Relaxed structures: ZnGa4P4S

In ZnGa4P4S, every Ga atom was replaced by Al, Sc or In. Each began in the structure of ZnGa4P4S, and the atoms and the lattice relaxed within its symmetry.

ZnGa4P4S (R3m), relaxed in HSE06 (our DFT code):
{"group": "R3m", "cell": {"a": 3.86, "c": 47.356}, "sites": [["Ga", "3a", 0, 0, 0.1979], ["Ga", "3a", 0, 0, 0.3978], ["Ga", "3a", 0, 0, 0.5977], ["Ga", "3a", 0, 0, 0.7978], ["P", "3a", 0, 0, 0.048], ["P", "3a", 0, 0, 0.2483], ["P", "3a", 0, 0, 0.4481], ["P", "3a", 0, 0, 0.8482], ["S", "3a", 0, 0, 0.6466], ["Zn", "3a", 0, 0, 0.9987]]}

ZnGa4P4S (R3m), relaxed in r2SCAN+SOC (our DFT code):
{"group": "R3m", "cell": {"a": 3.847, "c": 47.18}, "sites": [["Ga", "3a", 0, 0, 0.1979], ["Ga", "3a", 0, 0, 0.3977], ["Ga", "3a", 0, 0, 0.5978], ["Ga", "3a", 0, 0, 0.7978], ["P", "3a", 0, 0, 0.0479], ["P", "3a", 0, 0, 0.2483], ["P", "3a", 0, 0, 0.448], ["P", "3a", 0, 0, 0.8482], ["S", "3a", 0, 0, 0.6468], ["Zn", "3a", 0, 0, 0.9988]]}

ZnAl4P4S (R3m), relaxed in vdW-DF2 (VASP):
{"group": "R3m", "cell": {"a": 3.939, "c": 48.215}, "sites": [["Al", "3a", 0, 0, 0.2021], ["Al", "3a", 0, 0, 0.4023], ["Al", "3a", 0, 0, 0.6022], ["Al", "3a", 0, 0, 0.8021], ["P", "3a", 0, 0, 0.1518], ["P", "3a", 0, 0, 0.5519], ["P", "3a", 0, 0, 0.7518], ["P", "3a", 0, 0, 0.9516], ["S", "3a", 0, 0, 0.3542], ["Zn", "3a", 0, 0, 0.0008]]}

ZnAl4P4S (R3m), relaxed in r2SCAN+SOC (our DFT code):
{"group": "R3m", "cell": {"a": 3.865, "c": 47.25}, "sites": [["Al", "3a", 0, 0, 0.1981], ["Al", "3a", 0, 0, 0.3974], ["Al", "3a", 0, 0, 0.5983], ["Al", "3a", 0, 0, 0.7977], ["P", "3a", 0, 0, 0.0477], ["P", "3a", 0, 0, 0.2486], ["P", "3a", 0, 0, 0.4479], ["P", "3a", 0, 0, 0.8482], ["S", "3a", 0, 0, 0.6466], ["Zn", "3a", 0, 0, 0.9987]]}

ZnSc4P4S (R3m), relaxed in PBEsol (our DFT code):
{"group": "R3m", "cell": {"a": 4.055, "c": 50.823}, "sites": [["P", "3a", 0, 0, 0.0438], ["P", "3a", 0, 0, 0.2498], ["P", "3a", 0, 0, 0.4458], ["P", "3a", 0, 0, 0.8478], ["S", "3a", 0, 0, 0.6497], ["Sc", "3a", 0, 0, 0.1995], ["Sc", "3a", 0, 0, 0.3954], ["Sc", "3a", 0, 0, 0.6014], ["Sc", "3a", 0, 0, 0.7975], ["Zn", "3a", 0, 0, 0.9984]]}

ZnSc4P4S (R3m), relaxed in r2SCAN (our DFT code):
{"group": "R3m", "cell": {"a": 4.108, "c": 50.96}, "sites": [["P", "3a", 0, 0, 0.0442], ["P", "3a", 0, 0, 0.2499], ["P", "3a", 0, 0, 0.446], ["P", "3a", 0, 0, 0.8479], ["S", "3a", 0, 0, 0.6496], ["Sc", "3a", 0, 0, 0.1992], ["Sc", "3a", 0, 0, 0.3952], ["Sc", "3a", 0, 0, 0.6011], ["Sc", "3a", 0, 0, 0.7973], ["Zn", "3a", 0, 0, 0.9988]]}

ZnSc4P4S (R3m), relaxed in vdW-DF2 (VASP):
{"group": "R3m", "cell": {"a": 4.198, "c": 51.521}, "sites": [["P", "3a", 0, 0, 0.0455], ["P", "3a", 0, 0, 0.2494], ["P", "3a", 0, 0, 0.4465], ["P", "3a", 0, 0, 0.8479], ["S", "3a", 0, 0, 0.6486], ["Sc", "3a", 0, 0, 0.1987], ["Sc", "3a", 0, 0, 0.3958], ["Sc", "3a", 0, 0, 0.6001], ["Sc", "3a", 0, 0, 0.7973], ["Zn", "3a", 0, 0, 0.9994]]}

ZnSc4P4S (R3m), relaxed in r2SCAN+SOC (our DFT code):
{"group": "R3m", "cell": {"a": 4.107, "c": 50.962}, "sites": [["P", "3a", 0, 0, 0.1521], ["P", "3a", 0, 0, 0.554], ["P", "3a", 0, 0, 0.7501], ["P", "3a", 0, 0, 0.9558], ["S", "3a", 0, 0, 0.3504], ["Sc", "3a", 0, 0, 0.2027], ["Sc", "3a", 0, 0, 0.3989], ["Sc", "3a", 0, 0, 0.6048], ["Sc", "3a", 0, 0, 0.8008], ["Zn", "3a", 0, 0, 0.0012]]}

ZnIn4P4S (R3m), relaxed in HSE06 (our DFT code):
{"group": "R3m", "cell": {"a": 4.13, "c": 50.246}, "sites": [["In", "3a", 0, 0, 0.1986], ["In", "3a", 0, 0, 0.3955], ["In", "3a", 0, 0, 0.5999], ["In", "3a", 0, 0, 0.797], ["P", "3a", 0, 0, 0.0452], ["P", "3a", 0, 0, 0.2498], ["P", "3a", 0, 0, 0.4466], ["P", "3a", 0, 0, 0.8482], ["S", "3a", 0, 0, 0.6498], ["Zn", "3a", 0, 0, 0.9987]]}

ZnIn4P4S (R3m), relaxed in vdW-DF2 (VASP):
{"group": "R3m", "cell": {"a": 4.269, "c": 51.882}, "sites": [["In", "3a", 0, 0, 0.2031], ["In", "3a", 0, 0, 0.4], ["In", "3a", 0, 0, 0.6048], ["In", "3a", 0, 0, 0.8014], ["P", "3a", 0, 0, 0.1519], ["P", "3a", 0, 0, 0.5536], ["P", "3a", 0, 0, 0.7501], ["P", "3a", 0, 0, 0.955], ["S", "3a", 0, 0, 0.35], ["Zn", "3a", 0, 0, 0.0009]]}

ZnIn4P4S (R3m), relaxed in r2SCAN+SOC (our DFT code):
{"group": "R3m", "cell": {"a": 4.127, "c": 50.193}, "sites": [["In", "3a", 0, 0, 0.1986], ["In", "3a", 0, 0, 0.3952], ["In", "3a", 0, 0, 0.6001], ["In", "3a", 0, 0, 0.7969], ["P", "3a", 0, 0, 0.0449], ["P", "3a", 0, 0, 0.2499], ["P", "3a", 0, 0, 0.4465], ["P", "3a", 0, 0, 0.8482], ["S", "3a", 0, 0, 0.6502], ["Zn", "3a", 0, 0, 0.9987]]}

ZnAl4P4S (R3m), held on the lattice of ZnGa4P4S, relaxed in HSE06 (our DFT code):
{"group": "R3m", "cell": {"a": 3.86, "c": 47.356}, "sites": [["Al", "3a", 0, 0, 0.1981], ["Al", "3a", 0, 0, 0.3976], ["Al", "3a", 0, 0, 0.5981], ["Al", "3a", 0, 0, 0.7979], ["P", "3a", 0, 0, 0.0479], ["P", "3a", 0, 0, 0.2484], ["P", "3a", 0, 0, 0.448], ["P", "3a", 0, 0, 0.8482], ["S", "3a", 0, 0, 0.6463], ["Zn", "3a", 0, 0, 0.9987]]}

ZnAl4P4S (R3m), held on the lattice of ZnGa4P4S, relaxed in PBEsol (our DFT code):
{"group": "R3m", "cell": {"a": 3.837, "c": 47.016}, "sites": [["Al", "3a", 0, 0, 0.1982], ["Al", "3a", 0, 0, 0.3972], ["Al", "3a", 0, 0, 0.5985], ["Al", "3a", 0, 0, 0.7977], ["P", "3a", 0, 0, 0.0474], ["P", "3a", 0, 0, 0.2487], ["P", "3a", 0, 0, 0.4478], ["P", "3a", 0, 0, 0.8482], ["S", "3a", 0, 0, 0.6469], ["Zn", "3a", 0, 0, 0.9985]]}

ZnAl4P4S (R3m), held on the lattice of ZnGa4P4S, relaxed in r2SCAN (our DFT code):
{"group": "R3m", "cell": {"a": 3.848, "c": 47.182}, "sites": [["Al", "3a", 0, 0, 0.2022], ["Al", "3a", 0, 0, 0.4017], ["Al", "3a", 0, 0, 0.6026], ["Al", "3a", 0, 0, 0.8019], ["P", "3a", 0, 0, 0.1518], ["P", "3a", 0, 0, 0.5521], ["P", "3a", 0, 0, 0.7514], ["P", "3a", 0, 0, 0.9524], ["S", "3a", 0, 0, 0.3534], ["Zn", "3a", 0, 0, 0.0013]]}

ZnAl4P4S (R3m), held on the lattice of ZnGa4P4S, relaxed in vdW-DF2 (VASP):
{"group": "R3m", "cell": {"a": 3.974, "c": 48.746}, "sites": [["Al", "3a", 0, 0, 0.1979], ["Al", "3a", 0, 0, 0.3979], ["Al", "3a", 0, 0, 0.5977], ["Al", "3a", 0, 0, 0.7979], ["P", "3a", 0, 0, 0.0485], ["P", "3a", 0, 0, 0.2481], ["P", "3a", 0, 0, 0.4481], ["P", "3a", 0, 0, 0.8481], ["S", "3a", 0, 0, 0.6456], ["Zn", "3a", 0, 0, 0.9993]]}

ZnAl4P4S (R3m), held on the lattice of ZnGa4P4S, relaxed in r2SCAN+SOC (our DFT code):
{"group": "R3m", "cell": {"a": 3.847, "c": 47.179}, "sites": [["Al", "3a", 0, 0, 0.2022], ["Al", "3a", 0, 0, 0.4017], ["Al", "3a", 0, 0, 0.6026], ["Al", "3a", 0, 0, 0.8019], ["P", "3a", 0, 0, 0.1518], ["P", "3a", 0, 0, 0.5521], ["P", "3a", 0, 0, 0.7514], ["P", "3a", 0, 0, 0.9524], ["S", "3a", 0, 0, 0.3534], ["Zn", "3a", 0, 0, 0.0013]]}
